Relaxed point defects in TaZn2N3 (Cmc21)

Each is one defect in a periodic cell, named by the atoms that it adds and removes. Nearby atoms may have rearranged, and its site needn't be the most stable one. Unless it was free, the lattice is the bulk crystal's, which may come from another functional.

N in place of one Ta atom (N37Ta11Zn24, charge -2), loosely relaxed in r2SCAN+rVV10:
72
Lattice="-9.762 0 0 -4.881 -8.5749 0 0 0 10.7259" pbc="T T T"
Ta -9.767 -6.7 0.043
Zn -6.586 -0.935 0.049
Zn -3.157 -0.933 0.047
Zn -11.448 -3.807 0.06
Zn -8.068 -3.81 0.05
N -9.754 -1.102 1.796
N -13.468 -6.691 1.947
N -6.05 -6.694 1.939
N -9.778 -6.618 2.016
N -4.876 -3.691 1.983
N -11.354 -3.898 2.072
N -8.162 -3.892 2.064
N -6.457 -0.912 2.073
N -3.285 -0.906 2.072
N -4.88 -6.799 2.597
Zn -11.745 -7.637 2.729
Zn -7.761 -7.641 2.734
Ta -9.753 -4.769 2.674
Zn -6.516 -4.745 2.734
Zn -3.24 -4.749 2.742
Zn -8.179 -1.873 2.683
Zn -1.571 -1.873 2.68
Ta -4.869 -1.807 2.659
N -4.869 -1.943 4.629
N -11.346 -7.58 4.696
N -8.169 -7.572 4.696
N -9.751 -4.841 4.662
N -6.433 -4.76 4.733
N -3.323 -4.75 4.74
N -8.151 -1.895 4.717
N -1.6 -1.893 4.713
N -4.867 -7.751 5.346
Ta -9.763 -6.701 5.32
Ta -4.885 -3.812 5.323
Zn -6.521 -6.653 5.409
Zn -12.989 -6.648 5.405
Zn -11.448 -3.766 5.387
Zn -8.071 -3.774 5.386
Ta -9.759 -1.048 5.427
Zn -6.576 -0.896 5.382
Zn -3.177 -0.899 5.38
N -9.763 -6.643 7.307
N -4.883 -3.732 7.303
N -11.319 -3.876 7.403
N -8.197 -3.873 7.403
N -9.762 -1.081 7.42
N -6.432 -0.967 7.411
N -3.319 -0.957 7.413
N -6.499 -6.654 7.475
N -13.014 -6.649 7.472
Ta -4.872 -7.65 7.766
Ta -9.754 -4.785 8.023
Ta -4.87 -1.879 8.03
Zn -11.436 -7.651 8.119
Zn -8.081 -7.649 8.125
Zn -6.549 -4.79 8.088
Zn -3.202 -4.791 8.094
Zn -8.061 -1.984 8.088
Zn -1.692 -1.983 8.089
N -4.871 -7.778 9.796
N -9.752 -4.863 10.011
N -4.866 -1.954 10.016
N -6.418 -4.753 10.1
N -3.333 -4.747 10.106
N -8.134 -1.96 10.076
N -1.611 -1.967 10.078
N -11.347 -7.596 10.158
N -8.172 -7.586 10.162
Zn -6.38 -6.709 10.646
Zn -13.136 -6.71 10.655
Ta -4.88 -3.815 10.716
Ta -9.758 -1.038 10.652

N in place of one Ta atom (N37Ta11Zn24, charge -4), loosely relaxed in r2SCAN+rVV10:
72
Lattice="-9.762 0 0 -4.881 -8.5749 0 0 0 10.7259" pbc="T T T"
Zn -13.133 -6.685 0.006
Ta -9.763 -6.663 0.027
Ta -4.88 -3.792 0.003
Zn -6.567 -0.91 0.041
Zn -3.184 -0.913 0.036
Zn -11.433 -3.783 0.068
Zn -8.075 -3.79 0.068
N -9.748 -1.165 1.775
N -13.449 -6.658 2.016
N -9.745 -6.699 1.993
N -6.071 -6.678 2.004
N -4.88 -3.702 1.981
N -11.346 -3.916 2.076
N -8.156 -3.912 2.08
N -6.47 -0.946 2.061
N -3.278 -0.941 2.058
N -4.876 -7.054 2.634
Zn -11.776 -7.651 2.694
Zn -7.749 -7.651 2.696
Ta -9.749 -4.81 2.656
Zn -6.49 -4.82 2.698
Zn -3.256 -4.807 2.703
Zn -8.17 -1.913 2.677
Zn -1.574 -1.903 2.67
Ta -4.87 -1.821 2.651
N -4.873 -1.925 4.642
N -11.354 -7.565 4.683
N -8.17 -7.566 4.689
N -9.752 -4.797 4.659
N -6.434 -4.75 4.735
N -3.323 -4.733 4.736
N -8.155 -1.872 4.72
N -1.6 -1.87 4.71
Ta -9.764 -6.683 5.299
Ta -4.888 -3.802 5.324
N -4.868 -7.743 5.397
Zn -12.992 -6.634 5.398
Zn -6.525 -6.645 5.402
Zn -11.444 -3.756 5.371
Zn -8.076 -3.765 5.372
Ta -9.763 -1.036 5.431
Zn -6.564 -0.882 5.368
Zn -3.195 -0.89 5.366
N -9.762 -6.659 7.302
N -4.885 -3.765 7.314
N -11.327 -3.872 7.394
N -8.187 -3.869 7.396
N -9.764 -1.066 7.432
N -6.441 -0.964 7.402
N -3.314 -0.96 7.402
N -6.508 -6.654 7.479
N -13.007 -6.648 7.474
Ta -4.872 -7.625 7.791
Ta -9.754 -4.785 8.009
Ta -4.873 -1.887 8.005
Zn -11.427 -7.648 8.128
Zn -8.092 -7.648 8.127
Zn -6.545 -4.79 8.103
Zn -3.207 -4.789 8.108
Zn -8.061 -1.985 8.086
Zn -1.694 -1.984 8.086
N -4.866 -7.749 9.821
N -9.747 -4.79 9.99
N -4.872 -1.923 9.988
N -6.422 -4.732 10.109
N -3.323 -4.715 10.109
N -8.124 -1.938 10.069
N -1.623 -1.938 10.068
N -11.352 -7.572 10.156
N -8.169 -7.567 10.155
Ta -9.757 -1.027 10.644
Zn -6.379 -6.692 10.722

N in place of one Ta atom (N37Ta11Zn24, charge -1, atomic moments summing to 0.7 μB), loosely relaxed in r2SCAN+rVV10:
72
Lattice="-9.762 0 0 -4.881 -8.5749 0 0 0 10.7259" pbc="T T T"
Ta -9.766 -6.706 0.04
Zn -8.082 -3.793 0.046
Zn -6.586 -0.955 0.04
Zn -3.162 -0.951 0.035
Zn -11.434 -3.791 0.056
N -9.755 -1.079 1.81
N -13.463 -6.7 1.982
N -6.055 -6.702 1.977
N -9.765 -6.637 2.024
N -4.876 -3.72 1.989
N -11.338 -3.9 2.067
N -8.173 -3.888 2.061
N -6.446 -0.942 2.061
N -3.29 -0.934 2.059
N -4.877 -6.872 2.422
Zn -11.589 -7.678 2.74
Ta -9.75 -4.768 2.686
Zn -8.179 -1.855 2.692
Zn -1.569 -1.862 2.688
Ta -4.866 -1.834 2.666
Zn -7.89 -7.679 2.753
Zn -6.533 -4.673 2.773
Zn -3.221 -4.677 2.776
N -4.869 -1.956 4.636
N -11.341 -7.576 4.708
N -8.179 -7.57 4.712
N -9.752 -4.834 4.666
N -6.434 -4.76 4.747
N -8.146 -1.89 4.713
N -1.604 -1.892 4.709
N -3.322 -4.751 4.751
N -4.872 -7.729 5.234
Ta -9.765 -6.691 5.339
Ta -4.885 -3.818 5.348
Zn -12.99 -6.655 5.41
Zn -6.53 -6.658 5.416
Zn -11.445 -3.755 5.395
Zn -8.077 -3.761 5.392
Ta -9.759 -1.034 5.389
Zn -6.574 -0.9 5.386
Zn -3.177 -0.904 5.384
N -9.767 -6.634 7.325
N -4.883 -3.74 7.326
N -11.318 -3.87 7.41
N -8.196 -3.87 7.408
N -9.761 -1.033 7.389
N -6.433 -0.969 7.412
N -3.318 -0.963 7.412
N -13.022 -6.654 7.477
N -6.498 -6.663 7.481
Ta -4.875 -7.634 7.817
Ta -9.753 -4.773 8.035
Ta -4.871 -1.878 8.031
Zn -11.434 -7.657 8.109
Zn -8.093 -7.658 8.111
Zn -6.552 -4.791 8.092
Zn -3.196 -4.788 8.095
Zn -8.071 -1.975 8.074
Zn -1.68 -1.971 8.075
N -4.874 -7.741 9.852
N -9.752 -4.868 10.024
N -4.868 -1.969 10.017
N -6.428 -4.761 10.125
N -3.324 -4.753 10.127
N -1.601 -1.956 10.07
N -8.148 -1.948 10.067
N -11.336 -7.614 10.16
N -8.185 -7.605 10.159
Zn -13.078 -6.705 10.574
Zn -6.444 -6.704 10.574
Ta -4.88 -3.823 10.719
Ta -9.759 -1.036 10.665

N in place of one Ta atom (N37Ta11Zn24, charge -3, atomic moments summing to 0.7 μB), loosely relaxed in r2SCAN+rVV10:
72
Lattice="-9.762 0 0 -4.881 -8.5749 0 0 0 10.7259" pbc="T T T"
Ta -9.764 -6.693 0.033
Ta -4.88 -3.819 0.003
Zn -3.162 -0.929 0.047
Zn -11.445 -3.802 0.071
Zn -8.067 -3.804 0.066
Zn -6.582 -0.93 0.051
N -9.752 -1.133 1.774
N -13.442 -6.637 1.997
N -9.76 -6.613 1.993
N -6.08 -6.646 1.988
N -4.879 -3.65 1.984
N -11.34 -3.888 2.079
N -8.164 -3.88 2.078
N -6.462 -0.921 2.069
N -3.286 -0.914 2.067
N -4.88 -7.026 2.627
Zn -11.819 -7.649 2.704
Zn -7.71 -7.643 2.7
Ta -9.749 -4.772 2.673
Zn -6.5 -4.807 2.692
Zn -3.248 -4.803 2.696
Zn -8.179 -1.879 2.68
Zn -1.571 -1.873 2.674
Ta -4.87 -1.796 2.669
N -4.869 -1.937 4.649
N -11.346 -7.582 4.682
N -8.173 -7.575 4.684
N -9.75 -4.839 4.666
N -6.434 -4.753 4.727
N -3.32 -4.742 4.731
N -8.154 -1.884 4.721
N -1.598 -1.882 4.714
Ta -9.765 -6.705 5.306
Ta -4.884 -3.814 5.316
N -4.869 -7.748 5.386
Zn -12.992 -6.643 5.387
Zn -6.524 -6.649 5.39
Zn -11.45 -3.762 5.374
Zn -8.066 -3.77 5.376
Ta -9.76 -1.042 5.434
Zn -6.572 -0.891 5.378
Zn -3.181 -0.893 5.375
N -9.764 -6.64 7.298
N -4.884 -3.734 7.299
N -11.318 -3.871 7.397
N -8.196 -3.868 7.397
N -9.763 -1.069 7.431
N -6.433 -0.963 7.411
N -3.32 -0.956 7.412
N -13.01 -6.64 7.466
N -6.505 -6.646 7.468
Ta -4.872 -7.629 7.78
Ta -9.753 -4.782 8.014
Ta -4.871 -1.883 8.023
Zn -11.438 -7.645 8.123
Zn -8.08 -7.644 8.123
Zn -6.548 -4.786 8.095
Zn -3.202 -4.786 8.102
Zn -8.061 -1.981 8.088
Zn -1.694 -1.981 8.087
N -4.87 -7.761 9.809
N -9.75 -4.851 9.998
N -4.867 -1.96 10.005
N -8.176 -7.586 10.149
N -6.422 -4.747 10.1
N -3.328 -4.739 10.105
N -8.13 -1.957 10.071
N -1.616 -1.963 10.072
N -11.343 -7.595 10.152
Ta -9.758 -1.034 10.643
Zn -13.135 -6.711 10.725
Zn -6.38 -6.71 10.715

N in place of one Ta atom (N37Ta11Zn24, charge +1, atomic moments summing to 0.7 μB), loosely relaxed in r2SCAN+rVV10:
72
Lattice="-9.762 0 0 -4.881 -8.5749 0 0 0 10.7259" pbc="T T T"
Ta -9.772 -6.705 0.043
Zn -11.442 -3.81 0.008
Zn -8.074 -3.814 0.006
Zn -6.577 -0.94 0.016
Zn -3.171 -0.937 0.016
Zn -13.072 -6.689 0.097
Zn -6.446 -6.694 0.094
N -9.755 -1.275 1.927
N -9.804 -6.632 2.025
N -11.361 -3.912 2.038
N -8.158 -3.922 2.034
N -4.878 -3.742 1.984
N -6.455 -0.961 2.048
N -3.293 -0.948 2.05
N -13.451 -6.805 2.229
N -6.054 -6.807 2.231
Ta -9.757 -4.781 2.678
Zn -8.071 -1.984 2.686
Zn -1.686 -1.979 2.69
Ta -4.872 -1.855 2.657
Zn -11.607 -7.701 2.784
Zn -7.841 -7.727 2.814
N -4.868 -7.078 2.832
Zn -6.512 -4.747 2.753
Zn -3.243 -4.738 2.761
N -4.864 -7.529 4.164
N -4.868 -1.944 4.635
N -9.757 -4.831 4.66
N -6.446 -4.72 4.745
N -3.312 -4.713 4.749
N -8.221 -1.861 4.71
N -1.534 -1.868 4.714
N -11.337 -7.604 4.757
N -8.177 -7.596 4.76
Ta -9.762 -0.832 5.13
Zn -12.972 -6.612 5.35
Ta -9.764 -6.691 5.355
Zn -6.557 -6.599 5.371
Zn -11.416 -3.754 5.408
Zn -8.107 -3.752 5.402
Ta -4.884 -3.799 5.357
Zn -6.57 -0.921 5.42
Zn -3.183 -0.923 5.427
N -9.759 -0.817 7.126
N -9.761 -6.608 7.34
N -4.881 -3.728 7.337
N -13.092 -6.676 7.374
N -6.421 -6.682 7.381
N -11.317 -3.832 7.423
N -8.194 -3.828 7.421
N -6.437 -0.95 7.433
N -3.308 -0.943 7.438
Ta -4.87 -7.614 7.996
Ta -9.752 -4.748 8.043
Zn -8.1 -1.916 8.017
Ta -4.87 -1.869 8.04
Zn -1.642 -1.911 8.016
Zn -11.455 -7.628 8.113
Zn -8.06 -7.627 8.125
Zn -6.55 -4.79 8.087
Zn -3.201 -4.792 8.081
N -4.873 -7.722 10.002
N -9.755 -4.861 10.032
N -4.869 -1.982 10.024
N -8.2 -1.923 10.046
N -1.55 -1.928 10.049
N -6.425 -4.804 10.125
N -3.326 -4.793 10.121
N -11.365 -7.593 10.164
N -8.159 -7.581 10.177
Ta -4.881 -3.846 10.715
Ta -9.759 -1.011 10.68

Zn in place of one N atom (N35Ta12Zn25, charge +1), loosely relaxed in r2SCAN+rVV10:
72
Lattice="-9.762 0 0 -4.881 -8.5749 0 0 0 10.7259" pbc="T T T"
Zn -6.512 -6.634 0.017
Zn -11.391 -3.75 0.015
Zn -6.553 -0.922 0.033
Zn -3.204 -0.923 0.018
Zn -8.045 -3.775 0.055
N -9.711 -6.594 1.941
N -9.786 -0.95 1.937
Zn -13.292 -6.749 1.981
N -6.479 -6.647 2.023
N -11.25 -3.766 2.022
N -4.858 -3.78 1.97
N -3.383 -1 2.031
N -8.158 -3.802 2.077
N -6.486 -0.944 2.06
Ta -4.932 -1.91 2.648
Zn -8.173 -7.683 2.725
Zn -6.543 -4.795 2.735
Ta -9.711 -4.728 2.653
Zn -8.123 -1.9 2.747
Zn -1.734 -1.942 2.747
Zn -11.203 -7.687 2.763
Zn -3.105 -4.531 2.783
Ta -5.472 -7.959 2.94
N -9.745 -4.828 4.632
N -4.887 -1.98 4.631
N -11.346 -7.615 4.741
N -3.313 -4.764 4.732
N -4.934 -7.769 4.846
N -8.23 -7.615 4.761
N -6.45 -4.77 4.751
N -8.212 -1.899 4.761
N -1.585 -1.921 4.765
Zn -13.009 -6.675 5.349
Ta -4.895 -3.838 5.339
Ta -9.783 -6.677 5.358
Zn -11.423 -3.815 5.412
Zn -8.077 -3.794 5.404
Zn -6.574 -0.942 5.391
Zn -3.226 -0.943 5.403
Zn -6.615 -6.628 5.469
Ta -9.778 -1.065 5.479
N -9.757 -6.592 7.331
N -4.885 -3.744 7.311
N -13.059 -6.664 7.417
N -11.292 -3.807 7.415
N -8.175 -3.818 7.423
N -6.441 -0.99 7.401
N -3.325 -0.962 7.425
N -9.754 -0.926 7.446
N -6.46 -6.672 7.452
Zn -11.406 -7.67 7.995
Ta -4.873 -7.591 7.99
Ta -9.732 -4.73 8.031
Zn -3.188 -4.745 7.99
Ta -4.878 -1.889 8.03
Zn -8.084 -7.652 8.076
Zn -6.547 -4.782 8.09
Zn -8.053 -1.946 8.12
Zn -1.699 -1.929 8.1
N -11.24 -7.648 10.028
N -4.816 -7.629 9.977
N -9.717 -4.816 10.015
N -3.268 -4.662 10.024
N -4.883 -1.968 10.019
N -8.152 -7.597 10.094
N -6.41 -4.74 10.103
N -8.189 -1.886 10.129
N -1.549 -1.855 10.103
Zn -12.848 -6.582 10.304
Ta -9.717 -6.686 10.679
Ta -4.855 -3.825 10.698
Ta -9.75 -0.937 10.686

Zn in place of one N atom (N35Ta12Zn25, charge +3), loosely relaxed in r2SCAN+rVV10:
72
Lattice="-9.762 0 0 -4.881 -8.5749 0 0 0 10.7259" pbc="T T T"
Ta -4.885 -3.863 0.045
Zn -8.083 -3.794 0.047
Zn -6.577 -0.969 0.046
Zn -3.206 -0.946 0.047
Zn -6.535 -6.659 0.051
Zn -12.575 -5.904 1.37
N -9.777 -6.621 1.981
N -11.414 -3.928 2.035
N -4.931 -3.731 2.031
N -9.762 -0.81 2.007
N -6.339 -6.704 2.096
N -8.23 -3.84 2.072
N -3.341 -0.966 2.065
N -6.503 -0.932 2.069
Zn -8.039 -7.671 2.729
Ta -4.78 -7.56 2.669
Ta -9.773 -4.764 2.689
Zn -8.098 -1.954 2.741
Zn -1.708 -1.917 2.699
Ta -4.929 -1.843 2.678
Zn -11.348 -7.694 2.801
Zn -6.598 -4.786 2.781
Zn -3.286 -4.294 3.08
N -4.882 -7.668 4.595
N -8.208 -7.618 4.722
N -9.773 -4.843 4.657
N -4.902 -1.97 4.654
N -8.223 -1.917 4.738
N -1.6 -1.944 4.7
N -11.363 -7.615 4.778
N -6.465 -4.748 4.78
N -3.35 -4.732 4.933
Ta -9.801 -0.999 5.276
Zn -12.975 -6.651 5.445
Ta -9.762 -6.701 5.354
Zn -6.595 -6.64 5.385
Zn -8.111 -3.793 5.435
Ta -4.959 -3.797 5.445
Zn -6.597 -0.953 5.411
Zn -3.218 -0.942 5.408
Zn -11.402 -3.776 5.49
N -9.802 -0.951 7.248
N -9.745 -6.625 7.327
N -6.486 -6.69 7.393
N -8.204 -3.842 7.449
N -4.912 -3.767 7.433
N -6.465 -1.04 7.418
N -3.342 -0.994 7.431
N -13.101 -6.72 7.533
N -11.323 -3.842 7.491
Zn -11.337 -7.724 7.949
Ta -4.975 -7.683 7.948
Zn -3.218 -4.759 8.018
Zn -8.091 -7.682 8.081
Ta -9.744 -4.771 8.054
Zn -6.59 -4.82 8.127
Zn -8.118 -1.952 8.082
Ta -4.891 -1.896 8.091
Zn -1.695 -1.934 8.078
Zn -12.95 -6.814 9.842
N -4.946 -7.738 9.939
N -9.731 -4.871 10.042
N -11.244 -7.688 10.054
N -8.145 -7.626 10.114
N -4.869 -2.018 10.082
N -8.226 -1.899 10.115
N -1.57 -1.907 10.118
N -6.43 -4.767 10.156
N -3.276 -4.875 10.281
Ta -9.715 -6.735 10.707
Zn -11.366 -3.775 10.689
Ta -9.783 -0.983 10.723

Zn in place of one N atom (N35Ta12Zn25, charge +5), loosely relaxed in r2SCAN+rVV10:
72
Lattice="-9.762 0 0 -4.881 -8.5749 0 0 0 10.7259" pbc="T T T"
Ta -9.809 -6.752 0.024
Zn -8.099 -3.869 0.01
Zn -11.414 -3.844 0.011
Ta -4.902 -3.83 0.035
Ta -9.766 -1.293 0.026
Zn -6.587 -1.015 0.073
Zn -3.2 -1.001 0.053
Ta -4.886 -7.526 1.651
N -6.518 -6.668 2.041
N -9.836 -6.623 2.01
N -11.28 -3.764 2.033
N -8.227 -3.8 2.033
N -4.898 -3.75 2.028
N -9.775 -0.865 2.029
N -3.33 -0.97 2.074
N -6.479 -0.931 2.099
N -13.225 -6.614 2.556
Zn -6.631 -4.744 2.64
Zn -8.122 -7.664 2.713
Ta -9.762 -4.755 2.663
Zn -3.117 -4.622 2.663
Zn -8.083 -1.925 2.694
Ta -4.903 -1.863 2.684
Zn -1.699 -1.89 2.705
Zn -11.492 -7.641 2.805
Zn -4.73 -6.106 4.012
N -9.741 -4.879 4.65
N -8.167 -7.665 4.739
N -6.288 -4.95 4.704
N -8.238 -1.956 4.747
N -4.879 -1.975 4.675
N -1.486 -1.884 4.743
N -11.383 -7.645 4.838
N -3.307 -4.734 4.842
Ta -9.725 -0.887 5.146
Ta -9.754 -6.747 5.343
Zn -11.336 -3.769 5.402
Zn -8.138 -3.836 5.382
Ta -4.876 -3.777 5.434
Zn -6.57 -0.976 5.44
Zn -3.185 -0.969 5.429
Zn -6.829 -6.599 5.653
Zn -12.616 -6.468 5.789
N -9.737 -0.856 7.119
N -9.755 -6.654 7.31
N -11.3 -3.885 7.394
N -8.162 -3.904 7.367
N -4.887 -3.772 7.384
N -6.44 -1.04 7.419
N -3.307 -1.018 7.416
N -6.41 -6.764 7.54
N -13.122 -6.73 7.655
Ta -9.733 -4.794 8.019
Zn -8.075 -2.009 8
Zn -1.657 -1.975 7.99
Zn -11.355 -7.767 8.085
Zn -8.122 -7.744 8.121
Ta -4.902 -7.746 8.136
Zn -6.537 -4.797 8.11
Zn -3.205 -4.703 8.113
Ta -4.867 -1.903 8.077
N -9.766 -4.907 10.007
N -8.177 -1.985 10.011
N -1.594 -1.96 10.005
N -11.317 -7.731 10.108
N -8.265 -7.693 10.118
N -6.436 -4.769 10.112
N -3.325 -4.734 10.148
N -4.886 -1.996 10.06
Zn -12.842 -6.614 10.223
N -4.85 -7.835 10.278
Zn -6.794 -6.585 10.641

Zn in place of one N atom (N35Ta12Zn25, charge -1), loosely relaxed in r2SCAN+rVV10:
72
Lattice="-9.762 0 0 -4.881 -8.5749 0 0 0 10.7259" pbc="T T T"
Zn -6.555 -6.601 0.024
Zn -11.459 -3.737 0.035
Zn -8.088 -3.749 0.021
Ta -9.749 -0.871 0.003
Zn -6.557 -0.868 0.039
Zn -3.18 -0.878 0.023
Zn -12.042 -6.727 1.919
N -9.899 -6.577 1.878
N -6.369 -6.686 2.029
N -8.22 -3.909 2.031
N -4.841 -3.771 1.953
N -6.415 -1.265 2.001
N -3.313 -0.917 2.025
N -9.781 -0.827 1.988
N -11.352 -3.765 2.062
Ta -4.657 -7.455 2.583
Zn -8.192 -2.029 2.625
Zn -8.039 -7.625 2.68
Ta -9.823 -4.751 2.652
Zn -6.536 -4.796 2.689
Ta -4.799 -1.936 2.683
Zn -1.664 -1.848 2.686
Zn -3.299 -4.806 2.795
Zn -11.81 -8.442 3.323
N -4.831 -7.653 4.598
N -9.773 -4.835 4.64
N -8.161 -7.582 4.696
N -6.424 -4.717 4.71
N -4.842 -1.963 4.69
N -8.146 -1.878 4.683
N -1.551 -1.852 4.707
N -3.292 -4.669 4.84
N -11.234 -7.726 5.037
Zn -12.915 -6.611 5.323
Zn -6.513 -6.621 5.305
Ta -9.732 -0.936 5.263
Ta -9.7 -6.685 5.39
Zn -8.083 -3.786 5.364
Ta -4.884 -3.806 5.404
Zn -11.4 -3.721 5.399
Zn -3.172 -0.896 5.398
Zn -6.509 -1.096 5.578
N -9.749 -0.884 7.237
N -6.451 -6.622 7.324
N -13.048 -6.628 7.38
N -9.698 -6.547 7.37
N -11.304 -3.768 7.412
N -8.174 -3.762 7.393
N -4.884 -3.712 7.383
N -3.292 -0.925 7.421
N -6.441 -0.979 7.535
Ta -4.883 -7.57 7.876
Zn -11.427 -7.606 8.004
Zn -3.17 -4.759 8.049
Ta -9.734 -4.678 8.013
Zn -8.032 -7.609 8.074
Zn -6.561 -4.763 8.066
Zn -8.121 -1.897 8.117
Ta -4.836 -1.859 8.073
Zn -1.637 -1.876 8.085
N -4.992 -7.667 9.807
N -11.327 -7.592 10.021
N -9.766 -4.759 9.986
N -4.847 -1.941 10.039
N -8.191 -7.562 10.085
N -6.45 -4.711 10.079
N -3.316 -4.714 10.053
N -8.211 -1.838 10.122
N -1.528 -1.84 10.116
Zn -13.166 -6.691 10.617
Ta -9.785 -6.648 10.629
Ta -4.873 -3.817 10.703

Zn in place of one N atom (N35Ta12Zn25, charge -3), loosely relaxed in r2SCAN+rVV10:
72
Lattice="-9.762 0 0 -4.881 -8.5749 0 0 0 10.7259" pbc="T T T"
Ta -9.766 -6.709 0.008
Ta -4.89 -3.801 0.016
Zn -11.446 -3.785 0.077
Zn -8.087 -3.78 0.069
Zn -6.564 -0.929 0.053
Zn -3.193 -0.935 0.056
N -9.768 -0.959 1.771
N -6.472 -6.657 1.933
N -13.05 -6.644 1.926
N -9.764 -6.63 1.976
N -4.89 -3.723 1.998
N -11.326 -3.842 2.073
N -8.206 -3.833 2.068
N -6.443 -0.967 2.063
N -3.317 -0.965 2.069
Ta -4.872 -7.627 2.433
Zn -11.505 -7.636 2.708
Zn -8.017 -7.64 2.72
Ta -9.76 -4.761 2.664
Zn -6.562 -4.834 2.722
Zn -3.212 -4.83 2.73
Zn -8.136 -1.9 2.704
Ta -4.877 -1.869 2.704
Zn -1.622 -1.902 2.704
N -9.757 -4.828 4.637
N -11.268 -7.598 4.711
N -8.253 -7.597 4.724
N -6.473 -4.706 4.731
N -3.32 -4.7 4.735
N -8.107 -1.982 4.685
N -4.875 -1.954 4.675
N -1.643 -2.004 4.686
Zn -4.875 -7.713 4.807
Ta -4.9 -3.822 5.347
Ta -9.767 -6.666 5.378
Zn -11.445 -3.819 5.434
Zn -8.092 -3.807 5.434
Zn -6.628 -0.887 5.371
Zn -3.121 -0.895 5.375
Zn -12.813 -6.567 5.493
Zn -6.704 -6.564 5.496
Ta -9.761 -1.355 5.492
N -4.889 -3.714 7.337
N -9.764 -6.604 7.385
N -6.431 -0.947 7.403
N -3.316 -0.94 7.409
Ta -4.873 -7.58 7.537
N -12.978 -6.566 7.521
N -6.538 -6.565 7.52
N -11.321 -3.844 7.457
N -8.202 -3.838 7.46
N -9.757 -1.031 7.473
Ta -4.87 -1.856 8.023
Zn -11.434 -7.642 8.103
Zn -8.08 -7.638 8.109
Ta -9.756 -4.754 8.076
Zn -6.548 -4.726 8.145
Zn -3.211 -4.728 8.147
Zn -8.05 -1.932 8.079
Zn -1.697 -1.936 8.077
N -4.876 -7.724 9.768
N -4.875 -1.951 10.006
N -11.317 -7.624 10.115
N -8.206 -7.623 10.12
N -9.756 -4.838 10.055
N -6.438 -4.732 10.149
N -3.333 -4.724 10.148
N -8.146 -1.922 10.083
N -1.614 -1.935 10.082
Ta -9.766 -0.964 10.528
Zn -13.061 -6.7 10.615
Zn -6.466 -6.702 10.623

Zn in place of one N atom (N35Ta12Zn25, charge +2, atomic moments summing to 0.8 μB), loosely relaxed in r2SCAN+rVV10:
72
Lattice="-9.762 0 0 -4.881 -8.5749 0 0 0 10.7259" pbc="T T T"
Zn -8.08 -3.77 0.028
Zn -6.541 -0.911 0.046
Zn -3.193 -0.907 0.019
Zn -6.532 -6.627 0.102
Ta -9.755 -0.931 0.064
N -9.921 -6.549 1.89
N -11.373 -3.979 1.96
N -4.856 -3.726 1.983
Zn -4.274 -7.074 2.094
N -6.337 -6.781 2.148
N -8.193 -3.825 2.057
N -6.445 -0.909 2.08
N -3.253 -0.893 2.104
N -9.828 -0.795 2.062
Zn -8.349 -7.486 2.446
Zn -1.783 -2.216 2.583
Ta -4.872 -1.845 2.641
Zn -11.574 -7.601 2.696
Zn -3.236 -4.869 2.7
Zn -6.54 -4.84 2.715
Ta -9.752 -4.733 2.658
Zn -8.12 -1.883 2.717
Ta -6.17 -8.41 3.423
N -7.976 -7.628 4.566
N -9.697 -4.854 4.645
N -4.819 -1.934 4.609
N -1.491 -1.747 4.608
N -4.833 -7.74 4.744
N -11.237 -7.556 4.701
N -6.39 -4.722 4.728
N -3.262 -4.727 4.7
N -8.08 -1.884 4.738
Ta -9.628 -6.721 5.28
Ta -4.834 -3.801 5.319
Zn -11.398 -3.737 5.344
Zn -12.942 -6.636 5.365
Zn -8.008 -3.767 5.407
Zn -3.196 -0.961 5.442
Zn -6.478 -0.888 5.39
Zn -6.445 -6.522 5.527
Ta -9.606 -1.04 5.488
N -9.684 -6.61 7.245
N -11.275 -3.771 7.346
N -4.846 -3.722 7.301
N -13.035 -6.673 7.411
N -8.135 -3.789 7.421
N -6.391 -0.976 7.411
N -3.271 -0.947 7.424
N -6.402 -6.666 7.482
N -9.701 -0.883 7.466
Ta -9.71 -4.723 7.936
Zn -11.373 -7.641 7.984
Zn -3.154 -4.753 7.998
Ta -4.834 -1.877 8.042
Zn -8.032 -7.639 8.1
Ta -4.823 -7.582 8.073
Zn -6.513 -4.757 8.12
Zn -1.631 -1.91 8.114
Zn -8.017 -1.92 8.164
N -9.744 -4.796 9.911
N -11.29 -7.626 10.026
N -3.299 -4.707 10.038
N -4.858 -1.959 10.039
N -8.181 -7.574 10.133
N -4.831 -7.638 10.083
N -6.43 -4.743 10.141
N -1.539 -1.85 10.143
N -8.193 -1.857 10.179
Zn -12.888 -6.598 10.505
Ta -9.776 -6.644 10.624
Zn -11.411 -3.774 10.653
Ta -4.865 -3.821 10.717
